Relaxed structures: Fm-3m Al(100) on Cmc21 SrBi2Ta2O9(100)

4 cells of Al(100) on 1 of SrBi2Ta2O9(100), with [01-1] along [001]; the film is strained by −1.6% and −1.9% in the plane and +2.2% along its normal. The learned potential PET-MAD placed the film on the substrate, for up to three pairs of terminations. DFT then relaxed up to 6 Å on each side of the interface, with the rest of the substrate held and the rest of the film rigid, and the same atoms of each slab alone.

The strained slab of Fm-3m Al(100) alone (Al24), relaxed in r2SCAN+rVV10:
24
Lattice="5.518 0 0 0 5.5331 0 0 0 24" pbc="T T F"
Al 0.742 0.009 6.875
Al 3.501 0.009 6.875
Al 0.742 2.775 6.875
Al 3.501 2.775 6.875
Al 2.122 1.392 8.902
Al 4.881 1.392 8.902
Al 2.122 4.158 8.902
Al 4.881 4.158 8.902
Al 0.743 0.009 10.977
Al 3.502 0.009 10.977
Al 0.743 2.775 10.977
Al 3.502 2.775 10.977
Al 2.123 1.392 13.02
Al 4.882 1.392 13.02
Al 2.123 4.159 13.02
Al 4.882 4.159 13.02
Al 0.741 0.008 15.065
Al 3.5 0.008 15.065
Al 0.741 2.774 15.065
Al 3.5 2.774 15.065
Al 2.121 1.39 17.121
Al 4.88 1.39 17.121
Al 2.121 4.156 17.121
Al 4.88 4.156 17.121
